Relaxed structures: Im-3m Nb(110) on Cmcm TiSi2(021)

11 cells of Nb(110) on 3 of TiSi2(021), with [1-12] along [1-12]; the film is strained by −0.9% and −3.5% in the plane and +3.6% along its normal. The learned potential PET-MAD placed the film on the substrate, for up to three pairs of terminations. DFT then relaxed up to 6 Å on each side of the interface, with the rest of the substrate held and the rest of the film rigid, and the same atoms of each slab alone.

The interface (Nb55Si48Ti24), relaxed in r2SCAN+rVV10:
127
Lattice="-1.7612 7.6333 0 -10.5672 0 0 0 0 36" pbc="T T F"
Si -10.569 2.652 6.514
Si -7.047 2.652 6.514
Si -3.524 2.652 6.514
Si -10.567 6.154 6.872
Si -7.045 6.154 6.872
Si -3.522 6.154 6.872
Ti -8.807 1.04 7.566
Ti -5.285 1.04 7.566
Ti -1.762 1.04 7.566
Ti -8.807 4.281 7.791
Ti -5.285 4.281 7.791
Ti -1.762 4.281 7.791
Si -8.805 6.868 8.391
Si -5.283 6.868 8.391
Si -1.76 6.868 8.391
Si -10.568 2.443 8.821
Si -7.046 2.443 8.821
Si -3.523 2.443 8.821
Si -10.569 4.677 9.618
Si -7.047 4.677 9.618
Si -3.525 4.677 9.618
Si -8.804 0.109 10.019
Si -5.282 0.109 10.019
Si -1.759 0.109 10.019
Ti -8.807 2.666 10.69
Ti -5.285 2.666 10.69
Ti -1.762 2.666 10.69
Ti -8.806 5.973 10.956
Ti -5.284 5.973 10.956
Ti -1.762 5.973 10.956
Si -10.567 0.902 11.575
Si -7.045 0.902 11.575
Si -3.522 0.902 11.575
Si -10.567 4.025 11.941
Si -7.045 4.025 11.941
Si -3.522 4.025 11.941
Si -10.567 6.251 12.781
Si -7.045 6.251 12.781
Si -3.522 6.251 12.781
Si -5.296 1.743 13.172
Si -1.763 1.738 13.164
Si -8.792 1.75 13.167
Ti -8.8 4.334 13.796
Ti -5.286 4.33 13.818
Ti -1.762 4.325 13.787
Ti -12.313 7.606 14.072
Ti -8.803 7.609 14.074
Ti -5.285 7.598 14.07
Si -10.54 2.572 14.71
Si -3.536 2.554 14.713
Si -7.044 2.579 14.773
Si -3.515 5.647 15.109
Si -10.553 5.664 15.101
Si -7.049 5.672 15.132
Si -1.751 0.245 15.875
Si -8.78 0.275 15.913
Si -5.301 0.262 15.921
Si -1.754 3.358 16.276
Si -8.809 3.435 16.377
Si -5.268 3.417 16.412
Ti -1.727 5.965 16.924
Ti -8.821 6.023 17.009
Ti -5.269 5.991 16.999
Ti -10.582 1.617 17.131
Ti -3.517 1.557 17.14
Ti -7.036 1.666 17.24
Si -10.679 4.084 17.897
Si -3.386 4.088 17.874
Si -7.036 4.243 17.897
Si -10.662 7.498 18.182
Si -7.041 7.6 18.216
Si -3.427 7.61 18.172
Nb -2.249 2.175 19.776
Nb -9.985 5.472 19.941
Nb -10.17 2.65 20.023
Nb -4.866 4.219 19.997
Nb -2.076 4.923 19.984
Nb -7.342 5.892 20.008
Nb -7.479 0.545 20.087
Nb -4.895 1.542 20.115
Nb -4.814 6.934 20.083
Nb -1.765 7.591 20.112
Nb -7.476 3.149 20.195
Nb -3.517 3.1 22.423
Nb -11.425 3.739 22.414
Nb -3.272 5.861 22.449
Nb -3.867 0.254 22.499
Nb -1.187 0.989 22.452
Nb -8.999 1.583 22.499
Nb -6.25 2.319 22.524
Nb -8.743 4.361 22.472
Nb -5.972 5.082 22.478
Nb -11.085 6.492 22.47
Nb -8.353 7.164 22.483
Nb -7.798 0.587 24.867
Nb -5.077 1.281 24.867
Nb -2.355 1.975 24.867
Nb -10.2 2.669 24.867
Nb -7.478 3.363 24.867
Nb -4.756 4.056 24.867
Nb -2.034 4.75 24.867
Nb -9.88 5.444 24.867
Nb -7.158 6.138 24.867
Nb -4.436 6.832 24.867
Nb -12.281 7.526 24.867
Nb -3.877 0.243 27.277
Nb -1.155 0.937 27.277
Nb -9.001 1.631 27.277
Nb -6.279 2.325 27.277
Nb -3.557 3.019 27.277
Nb -11.402 3.713 27.277
Nb -8.68 4.407 27.277
Nb -5.958 5.101 27.277
Nb -3.237 5.795 27.277
Nb -11.082 6.489 27.277
Nb -8.36 7.183 27.277
Nb -7.802 0.592 29.572
Nb -5.081 1.286 29.572
Nb -2.359 1.98 29.572
Nb -10.204 2.674 29.572
Nb -7.482 3.368 29.572
Nb -4.76 4.061 29.572
Nb -2.038 4.755 29.572
Nb -9.884 5.449 29.572
Nb -7.162 6.143 29.572
Nb -4.44 6.837 29.572
Nb -12.285 7.531 29.572

The strained slab of Im-3m Nb(110) alone (Nb55), relaxed in r2SCAN+rVV10:
55
Lattice="-1.7612 7.6333 0 -10.5672 0 0 0 0 23.04" pbc="T T F"
Nb -7.793 0.59 6.819
Nb -5.073 1.278 6.822
Nb -2.35 1.974 6.821
Nb -10.194 2.67 6.82
Nb -7.473 3.36 6.823
Nb -4.749 4.058 6.822
Nb -2.031 4.751 6.82
Nb -9.876 5.445 6.822
Nb -7.15 6.138 6.822
Nb -4.431 6.833 6.818
Nb -12.277 7.528 6.821
Nb -3.863 0.234 9.113
Nb -1.141 0.929 9.113
Nb -8.986 1.622 9.113
Nb -6.265 2.316 9.113
Nb -3.542 3.01 9.113
Nb -11.388 3.705 9.112
Nb -8.668 4.398 9.113
Nb -5.944 5.093 9.113
Nb -3.222 5.787 9.112
Nb -11.069 6.481 9.113
Nb -8.347 7.173 9.114
Nb -7.78 0.575 11.517
Nb -5.058 1.269 11.517
Nb -2.336 1.962 11.517
Nb -10.182 2.656 11.517
Nb -7.46 3.35 11.517
Nb -4.738 4.044 11.517
Nb -2.016 4.738 11.517
Nb -9.861 5.432 11.517
Nb -7.14 6.126 11.517
Nb -4.418 6.82 11.517
Nb -12.263 7.514 11.517
Nb -3.859 0.231 13.927
Nb -1.137 0.925 13.927
Nb -8.982 1.619 13.927
Nb -6.26 2.313 13.927
Nb -3.539 3.007 13.927
Nb -11.384 3.701 13.927
Nb -8.662 4.395 13.927
Nb -5.94 5.089 13.927
Nb -3.219 5.783 13.927
Nb -11.064 6.477 13.927
Nb -8.342 7.171 13.927
Nb -7.784 0.58 16.222
Nb -5.062 1.273 16.222
Nb -2.341 1.967 16.222
Nb -10.186 2.661 16.222
Nb -7.464 3.355 16.222
Nb -4.742 4.049 16.222
Nb -2.02 4.743 16.222
Nb -9.866 5.437 16.222
Nb -7.144 6.131 16.222
Nb -4.422 6.825 16.222
Nb -12.267 7.519 16.222
